Relaxed structures: R3c BiAlO3(11-20) on P42/mnm TiO2(100)

1 cell of BiAlO3(11-20) on 3 of TiO2(100), with [1-10-1] along [01-1]; the film is strained by +3.9% and −4.3% in the plane and +0.9% along its normal. The learned potential PET-MAD placed the film on the substrate, for up to three pairs of terminations. DFT then relaxed up to 6 Å on each side of the interface, with the rest of the substrate held and the rest of the film rigid, and the same atoms of each slab alone.

The interface (14 Al, 14 Bi, 90 O and 24 Ti atoms), relaxed in r2SCAN+rVV10:
142
Lattice="2.9574 4.5875 0 -5.9148 4.5875 0 0 0 50.4" pbc="T T F"
O -0.002 1.715 6.654
O -2.959 6.302 6.654
O -0.002 6.302 6.654
Ti -1.482 2.211 7.629
Ti -4.44 6.798 7.629
Ti -1.482 6.798 7.629
O -2.955 3.413 8.411
O 0.003 3.413 8.411
O -2.955 8 8.411
O -4.435 5.592 8.998
O -1.478 5.592 8.998
O 1.48 5.592 8.998
Ti -2.967 4.555 9.871
Ti -0.01 4.555 9.871
Ti -2.967 9.142 9.871
O -4.437 3.74 10.766
O -1.479 3.74 10.766
O 1.478 3.74 10.766
O 0 1.45 11.28
O -2.957 6.037 11.28
O 0.001 6.037 11.28
Ti -1.479 2.294 12.184
Ti 1.479 2.294 12.184
Ti -1.479 6.881 12.184
O -2.957 3.192 13.082
O 0 3.192 13.082
O -2.957 7.779 13.082
O -4.436 5.485 13.58
O -1.479 5.485 13.58
O 1.479 5.485 13.58
Ti 0 0 14.478
Ti -2.957 4.587 14.478
Ti 0 4.588 14.478
O -4.436 3.689 15.376
O -1.479 3.689 15.376
O 1.479 3.689 15.376
O 0 1.396 15.874
O -2.957 5.983 15.874
O 0 5.983 15.874
Ti -1.479 2.294 16.772
Ti 1.479 2.294 16.772
Ti -1.479 6.881 16.772
O -2.957 3.192 17.67
O 0 3.192 17.67
O -2.957 7.779 17.67
O -4.436 5.485 18.168
O -1.479 5.485 18.168
O 1.479 5.485 18.168
Ti 0 0 19.066
Ti -2.957 4.587 19.066
Ti 0 4.588 19.066
O -1.472 3.684 19.938
O -4.446 3.708 19.962
O 1.483 3.682 19.963
O 0.003 1.383 20.462
O -2.947 5.984 20.494
O -0.013 5.988 20.468
Ti -1.553 2.245 21.321
Ti -4.404 6.835 21.291
Ti -1.492 7.011 21.483
O 0.014 3.197 22.178
O -2.943 3.285 22.194
O -2.998 7.777 22.337
O 1.487 5.515 22.763
O -4.504 5.55 22.849
O -1.401 5.613 22.79
Ti -0.012 4.433 23.465
Ti -2.902 4.737 23.729
Ti -0.003 0.123 23.754
O -1.5 3.674 24.339
O -4.281 3.813 24.734
O 1.237 3.833 24.752
O -0.292 1.248 25.181
O -2.623 5.972 25.156
O -0.141 5.808 26.038
Al -1.515 7.188 26.142
Al 1.504 4.926 26.308
Bi -4.395 6.328 26.504
Bi -1.462 4.015 26.605
O -3.068 8.139 26.707
O -3.634 3.458 27.632
O 0.511 3.575 27.616
O -2.166 5.766 27.814
O -1.007 1.289 27.863
O -4.587 5.813 28.909
Bi -3.098 8.64 29.041
Al -0.102 2.507 29.131
Al -3.055 4.819 29.143
Bi -0.158 6.365 29.062
O -1.627 3.541 29.273
O -3.947 3.531 30.303
O 0.786 3.491 30.429
O -0.685 1.217 30.482
O -2.474 5.832 30.591
O -0.14 5.838 31.609
Bi -1.598 4.068 31.792
Al 1.392 4.834 31.811
Bi -4.554 6.362 31.828
Al -1.565 7.128 31.811
O -3.098 8.132 32.013
O 0.495 3.547 33.037
O -3.632 3.515 33.128
O -2.153 5.808 33.192
O -0.984 1.255 33.282
O -4.576 5.838 34.307
Al -0.086 2.54 34.509
Al -3.044 4.834 34.509
Bi -0.118 6.362 34.527
Bi -3.076 8.655 34.49
O -1.619 3.544 34.711
O -3.942 3.547 35.735
O 0.804 3.515 35.826
O -0.674 1.22 35.89
O -2.463 5.843 35.98
O -0.14 5.838 37.005
Bi -1.598 4.068 37.189
Al 1.392 4.834 37.207
Bi -4.554 6.362 37.225
Al -1.565 7.128 37.207
O -3.098 8.132 37.409
O 0.495 3.547 38.434
O -3.606 3.492 38.5
O -2.146 5.814 38.613
O -1.013 1.266 38.714
O -4.589 5.846 39.686
Al -0.062 2.544 39.922
Bi -0.11 6.405 39.886
Bi -3.054 8.65 39.884
Al -3.027 4.892 39.974
O -1.607 3.533 40.124
O -3.97 3.596 41.026
O 0.89 3.483 41.199
O -0.649 1.192 41.445
O -2.486 5.863 41.48
Al 1.305 4.724 42.55
Bi -1.546 4.058 42.648
Al -1.347 7.484 42.648
O -0.164 5.994 42.671
Bi -4.458 6.441 42.836
O -3.02 8.07 42.954
O -3.407 4.054 43.687
O 0.477 3.661 43.761

The strained slab of R3c BiAlO3(11-20) alone (14 Al, 14 Bi and 42 O atoms), relaxed in r2SCAN+rVV10:
70
Lattice="2.9574 4.5875 0 -5.9148 4.5875 0 0 0 32" pbc="T T F"
O -2.377 6.219 6.703
O -0.338 2.061 6.837
O 0.059 5.744 7.449
Bi -1.269 3.95 7.727
Al 1.753 5.4 7.789
Bi -4.207 6.489 7.794
O -3.277 8.459 7.818
Al -1.317 6.846 7.947
O -3.501 3.453 9.03
O 0.325 3.633 9.168
O -2.015 5.812 9.325
O -1.043 1.378 9.478
O -4.553 5.803 10.365
Al -0.093 2.582 10.589
Al -2.999 4.829 10.579
Bi -3.066 8.72 10.558
Bi -0.091 6.32 10.706
O -1.663 3.537 10.936
O -4.029 3.531 11.776
O 0.812 3.492 11.935
O -0.66 1.173 11.997
O -2.483 5.811 12.114
O -0.142 5.831 13.127
Bi -1.599 4.061 13.31
Al 1.39 4.827 13.329
Bi -4.556 6.355 13.347
Al -1.566 7.121 13.329
O -3.099 8.124 13.531
O -3.634 3.509 14.646
O 0.493 3.541 14.556
O -2.155 5.801 14.71
O -0.986 1.248 14.8
O -4.578 5.831 15.826
Al -0.088 2.533 16.027
Al -3.046 4.827 16.028
Bi -0.12 6.355 16.045
Bi -3.078 8.648 16.009
O -1.621 3.537 16.229
O -3.943 3.541 17.254
O 0.803 3.509 17.345
O -0.676 1.213 17.409
O -2.465 5.836 17.498
O -0.142 5.831 18.524
Bi -1.599 4.061 18.707
Al 1.39 4.827 18.726
Bi -4.556 6.355 18.744
Al -1.566 7.121 18.726
O -3.099 8.124 18.927
O -3.608 3.485 20.019
O 0.493 3.541 19.952
O -2.148 5.807 20.131
O -1.015 1.259 20.233
O -4.59 5.839 21.204
Al -0.064 2.537 21.441
Bi -0.112 6.398 21.405
Bi -3.055 8.643 21.403
Al -3.029 4.885 21.493
O -1.608 3.526 21.642
O -3.971 3.589 22.544
O 0.888 3.476 22.718
O -0.651 1.185 22.964
O -2.487 5.856 22.998
Al 1.303 4.717 24.068
Bi -1.548 4.051 24.166
O -0.166 5.987 24.189
Al -1.349 7.477 24.166
Bi -4.46 6.434 24.354
O -3.022 8.063 24.472
O -3.408 4.047 25.206
O 0.476 3.654 25.28

The interface (14 Al, 14 Bi, 90 O and 24 Ti atoms), relaxed in r2SCAN+rVV10:
142
Lattice="2.9574 4.5875 0 -5.9148 4.5875 0 0 0 50.4" pbc="T T F"
O -0.002 1.715 6.552
O -2.959 6.302 6.552
O -0.002 6.302 6.552
Ti -1.482 2.211 7.527
Ti -4.44 6.798 7.527
Ti -1.482 6.798 7.527
O -2.955 3.413 8.309
O 0.003 3.413 8.309
O -2.955 8 8.309
O -4.435 5.592 8.895
O -1.478 5.592 8.895
O 1.48 5.592 8.895
Ti -2.967 4.555 9.769
Ti -0.01 4.555 9.769
Ti -2.967 9.142 9.769
O -4.437 3.74 10.664
O -1.479 3.74 10.664
O 1.478 3.74 10.664
O 0 1.45 11.178
O -2.957 6.037 11.178
O 0.001 6.037 11.178
Ti -1.479 2.294 12.082
Ti 1.479 2.294 12.082
Ti -1.479 6.881 12.082
O -2.957 3.192 12.98
O 0 3.192 12.98
O -2.957 7.779 12.98
O -4.436 5.485 13.478
O -1.479 5.485 13.478
O 1.479 5.485 13.478
Ti 0 0 14.376
Ti -2.957 4.587 14.376
Ti 0 4.588 14.376
O -4.436 3.689 15.274
O -1.479 3.689 15.274
O 1.479 3.689 15.274
O 0 1.396 15.772
O -2.957 5.983 15.772
O 0 5.983 15.772
Ti -1.479 2.294 16.67
Ti 1.479 2.294 16.67
Ti -1.479 6.881 16.67
O -2.957 3.192 17.568
O 0 3.192 17.568
O -2.957 7.779 17.568
O -4.436 5.485 18.066
O -1.479 5.485 18.066
O 1.479 5.485 18.066
Ti 0 0 18.964
Ti -2.957 4.587 18.964
Ti 0 4.588 18.964
O -4.429 3.695 19.84
O -1.471 3.685 19.854
O 1.464 3.705 19.855
O 0.006 1.398 20.39
O -2.954 5.993 20.379
O -0.008 5.979 20.368
Ti -1.482 2.243 21.176
Ti 1.497 2.371 21.328
Ti -1.545 6.87 21.291
O -2.928 3.247 22.07
O -2.96 7.883 22.07
O -0.028 3.202 22.228
O -4.343 5.631 22.702
O -1.47 5.551 22.721
O 1.396 5.571 22.716
Ti -2.933 4.437 23.446
Ti 0.065 0.216 23.601
Ti 0.036 4.567 23.578
O -4.475 3.626 24.182
O -1.673 3.663 24.574
O 1.567 3.878 24.555
O 0.303 1.288 25.066
O -0.351 5.655 25.231
O -2.974 5.659 25.844
Bi -1.497 7.367 26.222
Al -1.5 4.327 26.304
Bi 1.452 5.317 26.429
Al -4.563 6.56 26.398
O 0.099 3.397 26.695
O -2.369 3.064 27.457
O -3.489 7.638 27.559
O -5.052 5.456 27.79
O -1.063 5.513 27.758
O 1.322 5.243 28.849
Al -0.059 6.626 28.988
Al -2.952 8.909 28.985
Bi -0.073 3.467 29.05
Bi -3.049 5.796 29.091
O -1.575 7.653 29.271
O -3.954 7.559 30.226
O -2.16 2.936 30.358
O -0.714 5.246 30.387
O -5.447 5.292 30.528
O -3.11 5.281 31.533
Al -1.578 4.277 31.735
Al -4.534 6.571 31.735
Bi -1.61 8.098 31.716
Bi 1.348 5.805 31.753
O -0.152 2.987 31.936
O -2.475 2.991 32.961
O -5.123 5.251 33.116
O -3.644 7.546 33.052
O -0.996 5.286 33.206
O 1.326 5.281 34.231
Bi -0.131 3.511 34.414
Al -0.098 6.571 34.433
Al -3.056 8.865 34.433
Bi -3.088 5.805 34.451
O -1.631 7.575 34.635
O -3.954 7.578 35.66
O -2.166 2.959 35.75
O -0.686 5.251 35.814
O -5.433 5.286 35.904
O -3.11 5.281 36.929
Al -1.578 4.277 37.131
Bi 1.348 5.805 37.149
Al -4.534 6.571 37.131
Bi -1.61 8.098 37.113
O -0.152 2.987 37.333
O -2.475 2.991 38.358
O -5.126 5.239 38.512
O -3.653 7.528 38.463
O -1.013 5.303 38.598
O 1.32 5.253 39.557
Bi -0.05 3.506 39.75
Bi -3 5.835 39.794
Al -0.077 6.566 39.875
Al -3.026 8.885 39.889
O -1.62 7.581 40.071
O -2.076 2.872 41.141
O 1.946 3.033 41.083
O -0.68 5.268 41.226
O 0.363 0.767 41.322
Al -1.627 4.206 42.316
O -3.123 5.332 42.313
Al 1.26 1.972 42.361
O -0.124 3.129 42.769
Bi -1.507 1.445 42.883
Bi -4.536 3.772 42.936
O -2.513 3.279 43.682
O -5.172 5.573 43.854

The strained slab of R3c BiAlO3(11-20) alone (14 Al, 14 Bi and 42 O atoms), relaxed in r2SCAN+rVV10:
70
Lattice="2.9574 4.5875 0 -5.9148 4.5875 0 0 0 32" pbc="T T F"
O -2.225 3.268 6.585
O 0.446 0.995 6.745
Bi -1.559 1.482 7.511
Bi -4.453 3.741 7.558
O -3.073 5.436 7.652
O -0.162 3.051 8.131
Al -1.693 4.278 8.068
Al -4.574 6.509 8.107
O -2.603 3.101 9.121
O -3.627 7.578 9.194
O -5.019 5.179 9.287
O -1.006 5.356 9.336
O 1.347 5.312 10.339
Al -0.064 6.616 10.54
Bi -0.035 3.571 10.632
Al -3.025 8.88 10.552
Bi -3.001 5.824 10.671
O -1.637 7.561 10.883
O 1.941 3.03 11.824
O -2.161 2.962 11.923
O -0.682 5.251 11.964
O -5.43 5.301 12.069
O -3.1 5.306 13.103
Bi -1.6 1.243 13.322
Bi -4.558 3.536 13.286
Al -1.568 4.302 13.305
Al -4.525 6.596 13.305
O -0.143 3.012 13.506
O -2.466 3.015 14.531
O -3.635 7.571 14.622
O -5.113 5.276 14.686
O -0.987 5.31 14.776
O 1.336 5.306 15.801
Bi -0.121 3.536 15.984
Bi -3.078 5.83 16.021
Al -0.089 6.596 16.003
Al -3.047 8.89 16.003
O -1.622 7.599 16.205
O -3.944 7.603 17.229
O -2.156 2.983 17.32
O -0.677 5.276 17.384
O -5.423 5.311 17.474
O -3.1 5.306 18.499
Bi -1.6 1.243 18.719
Bi -4.558 3.536 18.683
Al -1.568 4.302 18.701
Al -4.525 6.596 18.701
O -0.143 3.012 18.903
O -2.466 3.015 19.928
O -3.643 7.553 20.033
O -5.116 5.263 20.082
O -1.004 5.327 20.168
O 1.33 5.278 21.127
Bi -0.04 3.531 21.32
Bi -2.991 5.86 21.363
Al -0.067 6.591 21.445
Al -3.016 8.91 21.459
O -1.61 7.606 21.641
O -2.066 2.897 22.71
O 1.955 3.057 22.652
O -0.671 5.293 22.796
O 0.373 0.792 22.891
Al 1.27 1.997 23.931
Al -1.617 4.231 23.886
O -3.113 5.357 23.883
O -0.114 3.154 24.339
Bi -1.497 1.47 24.453
Bi -4.526 3.797 24.506
O -2.504 3.303 25.252
O -5.162 5.598 25.424

The interface (14 Al, 14 Bi, 90 O and 24 Ti atoms), relaxed in r2SCAN+rVV10:
142
Lattice="2.9574 4.5875 0 -5.9148 4.5875 0 0 0 50.4" pbc="T T F"
O -0.002 1.715 6.576
O -2.959 6.302 6.576
O -0.002 6.302 6.576
Ti -1.482 2.211 7.551
Ti -4.44 6.798 7.551
Ti -1.482 6.798 7.551
O -2.955 3.413 8.333
O 0.003 3.413 8.333
O -2.955 8 8.333
O -4.435 5.592 8.92
O -1.478 5.592 8.92
O 1.48 5.592 8.92
Ti -2.967 4.555 9.793
Ti -0.01 4.555 9.793
Ti -2.967 9.142 9.793
O -4.437 3.74 10.688
O -1.479 3.74 10.688
O 1.478 3.74 10.688
O 0 1.45 11.202
O -2.957 6.037 11.202
O 0.001 6.037 11.202
Ti -1.479 2.294 12.107
Ti 1.479 2.294 12.107
Ti -1.479 6.881 12.107
O -2.957 3.192 13.005
O 0 3.192 13.005
O -2.957 7.779 13.005
O -4.436 5.485 13.502
O -1.479 5.485 13.502
O 1.479 5.485 13.502
Ti 0 0 14.4
Ti -2.957 4.587 14.4
Ti 0 4.588 14.4
O -4.436 3.689 15.298
O -1.479 3.689 15.298
O 1.479 3.689 15.298
O 0 1.396 15.796
O -2.957 5.983 15.796
O 0 5.983 15.796
Ti -1.479 2.294 16.694
Ti 1.479 2.294 16.694
Ti -1.479 6.881 16.694
O -2.957 3.192 17.592
O 0 3.192 17.592
O -2.957 7.779 17.592
O -4.436 5.485 18.09
O -1.479 5.485 18.09
O 1.479 5.485 18.09
Ti 0 0 18.988
Ti -2.957 4.587 18.988
Ti 0 4.588 18.988
O 1.482 3.676 19.85
O -4.442 3.683 19.869
O -1.478 3.697 19.881
O -0.014 1.388 20.419
O -2.955 5.972 20.403
O 0.007 5.972 20.407
Ti 1.443 2.303 21.248
Ti -1.452 6.833 21.243
Ti -1.472 2.359 21.368
O -2.991 3.225 22.114
O 0.056 3.27 22.137
O -2.984 7.868 22.122
O -4.411 5.576 22.732
O -1.493 5.598 22.785
O 1.444 5.607 22.762
Ti -5.909 4.592 23.403
Ti -2.999 4.53 23.619
Ti -0.103 4.632 23.672
O -1.417 3.509 24.217
O -4.571 3.649 24.392
O 1.544 3.935 24.628
O 0.277 1.555 25.244
O -2.872 5.282 25.266
O -0.255 5.638 25.432
Al 1.339 2.826 25.95
Bi -1.625 2.299 26.287
Bi -4.746 4.49 26.515
Al -1.699 5.951 26.451
O -2.998 7.205 26.685
O 0.49 2.897 27.563
O 2.012 5.224 27.717
O -0.661 7.148 27.665
O -1.975 4.807 27.809
O -4.369 5.12 28.867
Al -2.946 3.722 29.04
Bi 0.067 4.573 28.976
Al -0.045 1.517 29.075
Bi -2.965 6.865 29.208
O -1.409 2.77 29.369
O 0.958 2.777 30.266
O -0.881 7.449 30.426
O -2.366 5.153 30.461
O -0.543 0.477 30.558
O 0.069 5.092 31.591
Bi -1.432 2.275 31.774
Al 1.493 3.802 31.793
Bi -4.39 4.568 31.811
Al -1.464 6.096 31.793
O -2.889 7.386 31.995
O -3.524 2.795 33.02
O 0.603 2.827 33.11
O 2.081 5.122 33.174
O -2.045 5.088 33.264
O -4.367 5.092 34.289
Al 0.015 1.508 34.491
Al -2.943 3.802 34.491
Bi 0.047 4.568 34.509
Bi -2.91 6.862 34.473
O -1.41 2.798 34.693
O 0.912 2.795 35.718
O -0.876 7.415 35.808
O -2.355 5.122 35.872
O -0.566 0.5 35.962
O 0.069 5.092 36.988
Bi -1.432 2.275 37.171
Al 1.493 3.802 37.19
Bi -4.39 4.568 37.207
Al -1.464 6.096 37.19
O -2.889 7.386 37.391
O -3.524 2.795 38.416
O 0.628 2.853 38.528
O -2.073 5.052 38.614
O 2.052 5.156 38.611
O -4.427 5.059 39.614
Bi -3.069 6.881 39.748
Al -2.999 3.773 39.948
Bi -0.066 4.575 39.862
Al -0.084 1.451 40.04
O -1.417 2.835 40.192
O 1.006 2.603 41.1
O -2.511 5.23 41.183
O -0.859 7.487 41.416
O 2.416 4.946 41.506
O -0.143 4.795 42.262
Al 1.54 3.625 42.499
Al -1.612 6.096 42.5
Bi -4.471 4.733 42.619
O -2.731 7.515 43.049
Bi -1.303 3.149 43.172
O 0.618 2.863 43.835
O -2.187 4.956 43.815

The strained slab of R3c BiAlO3(11-20) alone (14 Al, 14 Bi and 42 O atoms), relaxed in r2SCAN+rVV10:
70
Lattice="2.9574 4.5875 0 -5.9148 4.5875 0 0 0 32" pbc="T T F"
O 0.904 2.777 6.633
O -2.335 5.212 6.656
Bi -4.263 5.522 7.267
O 0.188 5.243 7.521
Bi -1.572 2.457 7.93
Al 1.355 3.833 8.023
Al -1.46 5.94 8.038
O -3.08 7.076 8.303
O -0.527 7.257 9.028
O 2.105 5.22 9.097
O 0.458 2.946 9.321
O -1.931 4.868 9.413
O -4.358 5.154 10.341
Al -3.044 3.774 10.5
Al -0.039 1.478 10.563
Bi -3.044 6.893 10.668
Bi -0.115 4.587 10.758
O -1.47 2.763 10.894
O 0.89 2.76 11.889
O -0.898 7.466 11.925
O -2.336 5.153 11.992
O -0.568 0.465 12.062
O 0.062 5.098 13.127
Bi -1.438 2.281 13.31
Al 1.487 3.809 13.329
Bi -4.396 4.574 13.347
Al -1.47 6.102 13.329
O -2.895 7.393 13.531
O -3.53 2.801 14.556
O 0.597 2.834 14.646
O 2.075 5.129 14.71
O -2.051 5.094 14.8
O -4.374 5.098 15.825
Al 0.009 1.515 16.027
Al -2.949 3.809 16.027
Bi 0.04 4.574 16.045
Bi -2.917 6.869 16.009
O -1.416 2.805 16.229
O 0.906 2.801 17.254
O -0.882 7.421 17.344
O -2.361 5.129 17.408
O -0.573 0.506 17.498
O 0.062 5.098 18.524
Bi -1.438 2.281 18.707
Al 1.487 3.809 18.725
Bi -4.396 4.574 18.743
Al -1.47 6.102 18.726
O -2.895 7.393 18.927
O -3.53 2.801 19.952
O 0.622 2.859 20.064
O 2.046 5.162 20.148
O -2.079 5.058 20.15
O -4.433 5.066 21.149
Bi -3.075 6.887 21.284
Bi -0.072 4.582 21.398
Al -3.005 3.78 21.484
Al -0.091 1.458 21.576
O -1.423 2.842 21.728
O 1 2.61 22.636
O -2.518 5.237 22.719
O 2.41 4.952 23.042
O -0.865 7.494 22.952
O -0.149 4.801 23.798
Al 1.534 3.631 24.035
Al -1.618 6.102 24.036
Bi -4.477 4.74 24.155
O -2.737 7.521 24.585
Bi -1.309 3.155 24.708
O 0.612 2.869 25.371
O -2.193 4.963 25.351
